Crystal record: CaSnAs2O8 (C2/m)

CaSnAs2O8 was built from CaSnP2O8 (C2/m; itself a constructed crystal) by replacing P by As.

How was it computed?
Structure relaxed by HSE06 in our DFT code. Relaxed separately: r2SCAN (our DFT code) and the machine-learned potential MACE-MPA-0.

Computing times, on virtual CPUs of a shared AMD EPYC server
Method | k-points | One run
HSE06 (our DFT code) | 6×6×4 | 51 s on 4 CPUs
r2SCAN (our DFT code) | 6×6×4 | 79 s on 1 CPU
revTPSS (VASP) | 6×6×4 | not given
DD-RSH-CAM (our DFT code) | 4×4×2 | 1.7 min on 1 CPU
HSE06+BSE (VASP) | 7×7×4 | not given
MACE-MPA-0 | n/a | under 1 s on 1 CPU
One run is the wall time to compute the 12-atom cell from scratch, at fixed geometry with those k-points, plus any analysis of its bands, orbitals and charges, which differs between methods. One run of DD-RSH-CAM (our DFT code) leaves out the run for its permittivity. The time of a method with +BSE in its name includes its semilocal bands and screening, but not the run whose gap it borrows.

Where are the atoms?
The crystal is monoclinic (C2/m). Its primitive cell in fractional coordinates:
a, b, c = 4.966, 4.966, 7.261 Å; α, β, γ = 90.5°, 90.5°, 67.69°
O 0.2414 0.2414 0.5357
O 0.7586 0.7586 0.4643
O 0.2718 0.2718 0.9279
O 0.7282 0.7282 0.0721
O 0.7745 0.27 0.287
O 0.2255 0.73 0.713
O 0.73 0.2255 0.713
O 0.27 0.7745 0.287
As 0.3584 0.3584 0.7261
As 0.6416 0.6416 0.2739
Ca 0 0 0
Sn 0 0 0.5

What is known of its stability?
At 0 K, HSE06 finds no imaginary vibration at the zone centre.

What does the calculation predict?
Property | HSE06 | r2SCAN | MACE-MPA-0
Band gap (eV) | 4.35 | 3.18 | n/a
Formation energy (eV/atom) | −1.768 | −1.884 | −1.866
Volume per atom (Å³) | 13.81 | 13.55 | 14.46
Bulk modulus (GPa) | n/a | n/a | 59
Harmonic-mean electron mass (m_e) | n/a | 0.451 | n/a
Shear modulus (GPa) | n/a | n/a | 40

In HSE06 the gap is indirect. The hybrid DD-RSH-CAM in our DFT code disagrees on the band gap, giving 6.60 eV. TASK in the program GPAW has no result, as it didn't converge within the allowed steps. Excitons were added by the Bethe-Salpeter equation (HSE06+BSE, in VASP), on r2SCAN bands moved rigidly to the gap of HSE06. In tests, such excitons' binding energies lay 10 to 90% above those of published calculations. The ions are held still. In a polar crystal their screening weakens the real binding, at times severalfold if it is well under 1 eV. The equation's k-mesh and limited bands can put its refractive index 5% off, or 10% near the absorption edge. HSE06's gap is often 1 to 3 eV too narrow in a wide-gap crystal, and about 1 eV in a thin film, which puts the excitons too low by as much, and an index up to 15% too high. In HSE06+BSE, the lowest direct exciton's binding energy is 0.71 eV, the lowest bright exciton's energy is 3.73 eV and the mean refractive index at 589 nm is 1.82. The binding energy counts from the smallest direct gap, and that exciton is bright.